Relaxed crystal structures

NaLa2(CO3)3F (P-6m2), relaxed in r2SCAN+rVV10:
{"group": "P-6m2", "cell": {"a": 5.081, "c": 8.609}, "sites": [["Na", "1a", 0, 0, 0], ["La", "2h", "1/3", "2/3", 0.2749], ["C", "1b", 0, 0, 0.5], ["C", "2i", "2/3", "1/3", 0.1933], ["O", "3k", 0.146, 0.854, 0.5], ["O", "6n", 0.8125, 0.1875, 0.196], ["F", "1c", "1/3", "2/3", 0]]}

Be2(CO3)F2 (P321), relaxed in r2SCAN+rVV10:
{"group": "P321", "cell": {"a": 4.413, "c": 4.348}, "sites": [["C", "1a", 0, 0, 0], ["O", "3e", 0.2905, 0, 0], ["Be", "2d", "1/3", "2/3", 0.1541], ["F", "2d", "1/3", "2/3", 0.4809]]}

BaZn(CO3)F2 (P63/m), relaxed in r2SCAN+rVV10:
{"group": "P6_3/m", "cell": {"a": 4.832, "c": 9.685}, "sites": [["Ba", "2b", 0, 0, 0], ["Zn", "2c", "1/3", "2/3", 0.25], ["C", "2d", "2/3", "1/3", 0.25], ["O", "6h", 0.376, 0.2721, 0.25], ["F", "4f", "1/3", "2/3", 0.0435]]}

NbC10F5 (Cmmm), relaxed in r2SCAN+rVV10:
{"group": "Cmmm", "cell": {"a": 12.276, "b": 4.217, "c": 9.327}, "sites": [["Nb", "2a", 0, 0, 0], ["F", "2b", 0.5, 0, 0], ["F", "4g", 0.1517, 0, 0], ["F", "4k", 0, 0, 0.2008], ["C", "4j", 0, 0.3332, 0.5], ["C", "8q", 0.1999, 0.333, 0.5], ["C", "8q", 0.4, 0.3332, 0.5]]}

MnC6I2 (P-3m1), relaxed in r2SCAN+rVV10:
{"group": "P-3m1", "cell": {"a": 4.241, "c": 10.416}, "sites": [["Mn", "1a", 0, 0, 0], ["I", "2d", "1/3", "2/3", 0.1549], ["C", "6h", 0.3333, 0, 0.5]]}

FeC7I2 (P2), relaxed in r2SCAN+rVV10:
{"group": "P2", "cell": {"a": 4.245, "b": 10.235, "c": 8.82, "beta": 103.72}, "sites": [["Fe", "1a", 0, 0.0019, 0], ["Fe", "1b", 0, 0, 0.5], ["I", "1c", 0.5, 0.1565, 0], ["I", "1d", 0.5, 0.1544, 0.5], ["I", "2e", -0.0034, 0.8543, 0.2489], ["C", "2e", 0.8333, 0.5047, 0], ["C", "2e", 0.4049, 0.5044, 0.1429], ["C", "2e", 0.9763, 0.5031, 0.2857], ["C", "2e", 0.5477, 0.5051, 0.4285], ["C", "2e", 0.1191, 0.5041, 0.5714], ["C", "2e", 0.6905, 0.5039, 0.7142], ["C", "2e", 0.2619, 0.5039, 0.8571]]}

FeC7Br2 (P2/m), relaxed in r2SCAN+rVV10:
{"group": "P2/m", "cell": {"a": 6.47, "b": 10.172, "c": 6.49, "beta": 119.9}, "sites": [["Fe", "2m", 0.2493, 0, 0], ["C", "2n", 0.0476, 0.5, 0.2382], ["C", "2n", 0.0953, 0.5, 0.4761], ["C", "2n", 0.1904, 0.5, 0.9524], ["C", "2n", 0.2381, 0.5, 0.1905], ["C", "2n", 0.3333, 0.5, 0.6667], ["C", "2n", 0.3809, 0.5, 0.9047], ["C", "2n", 0.4761, 0.5, 0.3809], ["Br", "2i", 0, 0.1797, 0], ["Br", "2m", 0.3371, 0, 0.6741]]}

MnC3S (Pmm2), relaxed in r2SCAN+rVV10:
{"group": "Pmm2", "cell": {"a": 4.238, "b": 7.414, "c": 9.206}, "sites": [["Mn", "1a", 0, 0, 0.02], ["Mn", "1b", 0, 0.5, 0.0224], ["Mn", "2h", 0.5, 0.2507, 0.9761], ["S", "1c", 0.5, 0, 0.1377], ["S", "1d", 0.5, 0.5, 0.1396], ["S", "2g", 0, 0.2512, 0.8587], ["C", "2e", 0.3332, 0, 0.4994], ["C", "4i", 0.1668, 0.1666, 0.4982], ["C", "4i", 0.3332, 0.3333, 0.4986], ["C", "2f", 0.1668, 0.5, 0.4991]]}

PtC6Te2 (P-3m1), relaxed in r2SCAN+rVV10:
{"group": "P-3m1", "cell": {"a": 4.208, "c": 9.659}, "sites": [["Pt", "1a", 0, 0, 0], ["Te", "2d", "1/3", "2/3", 0.1329], ["C", "6h", 0.3334, 0, 0.5]]}

PtC6BiTe (P3m1), relaxed in r2SCAN+rVV10:
{"group": "P3m1", "cell": {"a": 4.237, "c": 9.4}, "sites": [["Pt", "1a", 0, 0, 0], ["Te", "1b", "1/3", "2/3", 0.1227], ["Bi", "1c", "2/3", "1/3", 0.8592], ["C", "6e", 0.3333, 0, 0.4958]]}

MnC3Se (P-3m1), relaxed in r2SCAN+rVV10:
{"group": "P-3m1", "cell": {"a": 4.243, "c": 10.096}, "sites": [["Mn", "2d", "1/3", "2/3", 0.9095], ["Se", "2d", "1/3", "2/3", 0.1601], ["C", "6h", 0.3332, 0, 0.5]]}
